Relaxed point defects in ZrGe2O6 (Pbcn)

Each is one defect in a periodic cell, named by the atoms that it adds and removes. Nearby atoms may have rearranged, and its site needn't be the most stable one. Unless it was free, the lattice is the bulk crystal's, which may come from another functional.

One O vacancy (Ge32O95Zr16), relaxed in r2SCAN:
143
Lattice="0 10.5015 0 0 -15.7523 -9.9298 -13.7164 0 0" pbc="T T T"
O -8.071 -15.408 -9.785
O -12.448 -12.751 -9.769
O -8.097 -10.131 -9.761
O -12.467 -7.5 -9.757
O -5.711 -13.599 -9.588
O -1.162 -10.972 -9.593
O -5.709 -8.337 -9.585
O -1.157 -5.725 -9.593
O -10.422 -13.802 -9.119
Ge -2.336 -12.268 -9.063
O -10.144 -11.162 -9.123
Ge -4.508 -9.636 -9.074
O -10.423 -8.529 -9.112
Ge -2.342 -7.011 -9.075
O -10.142 -5.909 -9.134
Ge -4.526 -4.395 -9.07
Zr -6.857 -11.962 -8.7
Zr -0.012 -9.363 -8.672
Zr -6.853 -6.749 -8.693
Zr -13.714 -4.093 -8.681
Ge -9.146 -4.357 -8.433
Ge -11.373 -12.248 -8.285
O -3.574 -11.178 -8.267
Ge -9.201 -9.629 -8.311
O -3.296 -8.546 -8.263
Ge -11.377 -7.002 -8.319
O -3.59 -5.926 -8.262
O -3.302 -3.302 -8.26
O -12.57 -10.972 -7.78
O -8.018 -8.325 -7.778
O -12.538 -5.704 -7.779
O -8.03 -3.081 -7.795
O -5.606 -10.134 -7.623
O -1.256 -7.515 -7.62
O -5.66 -4.907 -7.622
O -1.253 -2.268 -7.607
O -8.099 -10.842 -7.281
O -12.452 -8.229 -7.279
O -12.456 -3 -7.295
O -8.277 -5.528 -7.244
O -1.158 -10.035 -7.106
O -5.719 -7.403 -7.101
O -1.171 -4.787 -7.118
O -5.715 -2.15 -7.114
O -10.412 -1.904 -6.675
O -10.133 -9.776 -6.633
Ge -2.338 -8.749 -6.591
O -10.451 -7.123 -6.611
Ge -4.524 -6.114 -6.584
Ge -2.349 -3.492 -6.591
Ge -4.513 -0.866 -6.593
Zr -6.847 -9.043 -6.208
Zr -0.019 -6.401 -6.199
Zr -6.873 -3.752 -6.198
Zr -13.659 -1.205 -6.173
Ge -11.185 -3.821 -6.031
Ge -11.393 -8.742 -5.82
O -3.298 -7.207 -5.782
O -3.596 -4.579 -5.791
O -3.302 -1.96 -5.783
Ge -9.217 -0.856 -5.836
O -3.577 0.671 -5.786
Ge -9.178 -6.187 -5.743
O -7.979 -7.414 -5.294
O -12.601 -4.829 -5.328
O -8.017 -2.147 -5.312
O -12.552 0.453 -5.303
O -5.63 -5.612 -5.13
O -1.279 -3.012 -5.128
O -5.613 -0.365 -5.142
O -1.257 2.255 -5.133
O -12.478 -7.533 -4.79
O -8.164 -4.86 -4.815
O -12.544 -2.29 -4.754
O -8.109 0.365 -4.8
O -1.171 -5.729 -4.631
O -5.71 -3.098 -4.626
O -1.161 -0.483 -4.636
O -5.699 2.146 -4.623
O -10.152 -0.677 -4.162
O -10.422 1.955 -4.156
O -10.151 -5.941 -4.135
Ge -4.516 -4.388 -4.108
O -10.457 -3.316 -4.115
Ge -2.342 -1.77 -4.111
Ge -4.506 0.855 -4.11
Ge -2.343 3.483 -4.106
Zr -13.667 -4.086 -3.759
Zr -6.858 -1.475 -3.728
Zr -0.008 1.122 -3.728
Zr -6.827 3.767 -3.693
Ge -11.401 -1.799 -3.4
Ge -9.223 -4.361 -3.322
O -3.299 -3.299 -3.298
O -3.576 -0.677 -3.305
Ge -9.207 0.853 -3.347
O -3.289 1.95 -3.298
Ge -11.389 3.471 -3.335
O -3.579 4.574 -3.302
O -8.004 -3.094 -2.823
O -12.552 -0.468 -2.818
O -8.007 2.149 -2.824
O -12.548 4.782 -2.823
O -5.609 0.361 -2.656
O -5.612 5.607 -2.653
O -1.267 -2.243 -2.644
O -1.255 2.992 -2.646
O -12.489 -2.987 -2.292
O -8.113 -0.373 -2.324
O -12.472 2.256 -2.319
O -8.114 4.891 -2.323
O -1.142 5.734 -2.159
O -5.702 -2.153 -2.145
O -1.161 0.472 -2.143
O -5.684 3.095 -2.133
O -10.441 -1.961 -1.677
O -10.137 0.678 -1.663
O -10.426 3.292 -1.671
Ge -4.508 -0.864 -1.626
Ge -2.339 1.767 -1.62
Ge -4.494 4.401 -1.62
O -10.144 5.925 -1.646
Ge -2.324 7.016 -1.632
Zr -6.837 1.479 -1.257
Zr -13.71 -1.146 -1.248
Zr -0.003 4.125 -1.246
Zr -6.856 6.733 -1.248
Ge -9.214 -0.888 -0.892
Ge -11.388 1.766 -0.87
Ge -9.209 4.394 -0.86
Ge -11.386 7.022 -0.858
O -3.577 0.679 -0.819
O -3.286 3.301 -0.811
O -3.569 5.933 -0.822
O -3.292 8.548 -0.813
O -12.562 0.479 -0.336
O -8.015 3.1 -0.343
O -12.561 5.727 -0.327
O -8.019 8.344 -0.341
O -1.251 2.262 -0.162
O -5.603 4.895 -0.173
O -1.253 7.507 -0.164
O -5.608 10.133 -0.174
